Relaxed structures from a DFT study of one Zr atom on free-standing monolayer 1T-PtSe2 with one Se vacancy in the upper face

They can include metastable forms and reference structures, such as a clean host or a free molecule. Learned potentials proposed many of the starting structures, and made any amorphous part.

A slab (Pt16Se31Zr), relaxed in r2SCAN+rVV10:
48
Lattice="14.737 0 0 -7.3685 12.7626 0 0 0 17" pbc="T T F"
Pt -0.002 4.976 6.723
Se -2.297 5.482 7.036
Se 2.291 5.484 7.035
Se -0.006 1.808 7.144
Se 3.715 2.087 7.401
Se 7.364 2.098 7.442
Se 11.013 2.086 7.403
Se 5.547 5.261 7.418
Se 9.183 5.261 7.419
Se -0.004 8.446 7.35
Se -3.721 8.514 7.372
Se 3.712 8.514 7.373
Se 7.364 8.469 7.38
Se -5.54 11.703 7.389
Se -1.855 11.669 7.399
Se 1.846 11.669 7.399
Se 5.53 11.703 7.39
Pt -1.881 7.401 8.641
Pt 1.873 7.401 8.641
Pt 1.815 1.018 8.68
Pt 12.913 1.017 8.682
Pt 3.698 4.196 8.712
Pt 11.031 4.196 8.714
Pt 5.54 7.436 8.714
Pt 9.188 7.435 8.715
Pt -3.703 10.612 8.713
Pt -0.005 10.584 8.699
Pt 3.694 10.612 8.713
Pt 7.364 10.647 8.658
Pt 5.504 1.016 8.753
Pt 9.224 1.016 8.754
Pt 7.365 4.212 8.782
Zr -0.006 3.735 8.914
Se -0.004 6.33 9.971
Se 3.687 6.348 10.003
Se 11.042 6.348 10.003
Se -1.834 9.509 10.022
Se 1.825 9.509 10.022
Se 5.558 9.588 10.026
Se 9.17 9.588 10.026
Se 5.51 3.143 10.099
Se 9.218 3.143 10.099
Se 7.364 6.364 10.071
Se -3.749 12.725 10.057
Se -0.005 12.708 10.057
Se 3.738 12.724 10.059
Se 2.054 3.007 10.274
Se 12.673 3.005 10.277

A slab (Pt16Se31Zr), relaxed in r2SCAN+rVV10:
48
Lattice="14.737 0 0 -7.3685 12.7626 0 0 0 17" pbc="T T F"
Zr 14.733 0.001 6.517
Se -0.004 2.293 7.387
Se -5.385 11.614 7.378
Se 5.379 11.616 7.382
Se 3.932 2.273 7.558
Se 10.802 2.272 7.56
Se 7.367 8.22 7.558
Se -0.002 8.511 7.748
Se 7.366 2.125 7.763
Se -1.824 5.331 7.791
Se 1.819 5.331 7.791
Se 5.522 5.32 7.762
Se 9.211 5.321 7.763
Se -3.666 8.522 7.791
Se 3.662 8.522 7.79
Se -1.844 11.676 7.793
Se 1.84 11.678 7.791
Pt 1.827 1.054 8.676
Pt 12.906 1.056 8.679
Pt 7.367 10.653 8.674
Pt 5.511 1.073 9.064
Pt 9.221 1.073 9.065
Pt 3.682 4.24 9.064
Pt 11.051 4.24 9.065
Pt 7.366 4.256 9.081
Pt -1.838 7.449 9.093
Pt 1.834 7.45 9.094
Pt 5.538 7.453 9.064
Pt 9.195 7.453 9.064
Pt -0.002 10.63 9.096
Pt 3.661 10.624 9.15
Pt -0.002 4.28 9.15
Pt -3.664 10.625 9.152
Se 1.824 2.997 10.25
Se 5.684 9.684 10.249
Se 9.049 9.684 10.25
Se 3.507 0.085 10.251
Se 11.224 0.083 10.253
Se 12.909 2.999 10.252
Se 7.366 0 10.418
Se 5.517 3.189 10.398
Se 9.215 3.189 10.399
Se -3.684 6.384 10.417
Se 3.68 6.384 10.417
Se 7.366 6.39 10.398
Se -0.002 6.505 10.482
Se -1.738 9.511 10.483
Se 1.738 9.514 10.481

A slab (Pt16Se31Zr, net moment 2 μB), relaxed in r2SCAN+rVV10:
48
Lattice="14.737 0 0 -7.3685 12.7626 0 0 0 17" pbc="T T F"
Se -0.002 2.141 7.147
Se 3.903 2.256 7.084
Se 10.831 2.256 7.084
Se 7.366 8.255 7.084
Se -5.517 11.694 7.147
Se 5.513 11.694 7.147
Se -1.854 5.319 7.23
Se 1.851 5.319 7.23
Se -3.692 8.501 7.23
Se -0.002 8.51 7.219
Se 3.687 8.501 7.229
Se -1.839 11.709 7.23
Se 1.835 11.709 7.229
Se 7.366 2.116 7.255
Se 5.514 5.325 7.255
Se 9.219 5.325 7.255
Pt 1.876 1.086 8.424
Pt 12.857 1.086 8.424
Pt 7.366 10.595 8.423
Pt -0.002 4.254 8.527
Pt -3.688 10.637 8.527
Pt 3.683 10.638 8.526
Pt 5.533 1.071 8.567
Pt 9.2 1.072 8.567
Pt 3.692 4.26 8.567
Pt 7.366 4.255 8.554
Pt 11.041 4.259 8.567
Pt -1.845 7.446 8.553
Pt 1.841 7.446 8.553
Pt 5.526 7.436 8.566
Pt 9.207 7.435 8.567
Pt -0.002 10.637 8.553
Zr -0.002 0 9.692
Se 11.109 0.004 9.849
Se 1.813 3.14 9.85
Se 12.92 3.14 9.849
Se 5.556 9.623 9.849
Se 9.176 9.623 9.85
Se 3.623 0.004 9.85
Se 5.527 3.193 9.891
Se 9.206 3.193 9.89
Se -3.669 6.392 9.916
Se -0.002 6.37 9.87
Se 3.665 6.393 9.916
Se 7.366 6.38 9.89
Se -1.855 9.579 9.87
Se 1.851 9.58 9.87
Se -0.002 12.743 9.916

A slab (Pt16Se31Zr), relaxed in r2SCAN+rVV10:
48
Lattice="14.737 0 0 -7.3685 12.7626 0 0 0 17" pbc="T T F"
Se -0.13 2.261 6.878
Se 10.789 2.251 6.89
Se 7.342 8.222 6.89
Se -5.478 11.523 6.878
Se -1.871 5.296 7.013
Se -3.719 8.497 7.013
Se 5.549 11.714 7.016
Se 9.13 5.274 7.058
Se 0.01 8.516 7.058
Se 3.681 8.508 7.082
Se 1.838 11.7 7.082
Se 7.251 2.107 7.182
Se 5.448 5.23 7.182
Se 1.876 5.316 7.168
Se -1.829 11.733 7.168
Se 3.502 2.024 7.573
Pt 12.863 1.107 8.288
Pt -1.862 7.436 8.338
Pt 7.388 10.589 8.288
Pt 9.2 1.068 8.398
Pt 11.015 4.243 8.359
Pt -0.04 4.299 8.401
Pt 5.523 7.437 8.398
Pt 9.18 7.421 8.359
Pt 1.842 7.47 8.43
Pt -3.668 10.581 8.401
Pt 0.02 10.626 8.429
Pt 3.711 10.653 8.379
Zr 0.717 0.417 8.525
Pt 7.332 4.235 8.475
Pt 5.533 1.004 8.632
Pt 3.634 4.294 8.632
Se 11.134 0.043 9.657
Se 9.217 3.184 9.738
Se 12.855 3.169 9.671
Se -0.052 6.411 9.708
Se 7.364 6.394 9.738
Se 11.047 6.381 9.691
Se -1.844 9.516 9.708
Se 1.882 9.597 9.736
Se 5.602 9.624 9.657
Se 9.17 9.551 9.671
Se 3.691 6.49 9.814
Se 0.096 12.717 9.814
Pt 2.497 1.444 9.935
Se 5.538 3.2 9.929
Se 1.665 3.665 10.122
Se -3.364 12.375 10.122

A slab (Pt16Se31Zr, net moment 2 μB), relaxed in r2SCAN+rVV10:
48
Lattice="14.737 0 0 -7.3685 12.7626 0 0 0 17" pbc="T T F"
Se 7.381 8.205 6.93
Se -5.39 11.745 6.966
Se 5.427 11.686 7.039
Se -0.002 2.099 7.13
Se 3.735 2.148 7.178
Se 7.369 2.089 7.217
Se 11.01 2.125 7.184
Se -1.85 5.282 7.216
Se 1.85 5.284 7.216
Se 5.521 5.29 7.228
Se 9.214 5.289 7.229
Se -3.686 8.462 7.206
Se -0.005 8.463 7.216
Se 3.681 8.468 7.206
Se -1.874 11.656 7.211
Se 1.841 11.66 7.206
Pt 1.846 1.027 8.403
Pt 12.902 1.003 8.412
Zr 7.485 10.402 8.429
Pt 5.51 1.027 8.536
Pt 9.222 1.024 8.54
Pt -0.001 4.203 8.508
Pt 7.368 4.216 8.543
Pt -1.847 7.407 8.543
Pt 1.842 7.41 8.541
Pt 5.542 7.431 8.526
Pt 9.202 7.419 8.536
Pt -3.713 10.595 8.512
Pt -0.013 10.602 8.528
Pt 3.683 10.596 8.513
Pt 3.681 4.228 8.56
Pt 11.057 4.215 8.555
Se 1.81 3.087 9.821
Se 12.927 3.081 9.821
Pt 7.384 12.585 9.763
Se -3.758 12.729 9.813
Se 3.75 12.721 9.814
Se 5.527 3.149 9.871
Se 9.211 3.147 9.872
Se -0.002 6.33 9.866
Se 3.71 6.384 9.865
Se 7.366 6.353 9.865
Se 11.033 6.362 9.869
Se 1.839 9.548 9.857
Se -1.871 9.552 9.852
Se -0.006 12.722 9.859
Se 5.446 9.545 9.977
Se -5.4 9.481 10.07
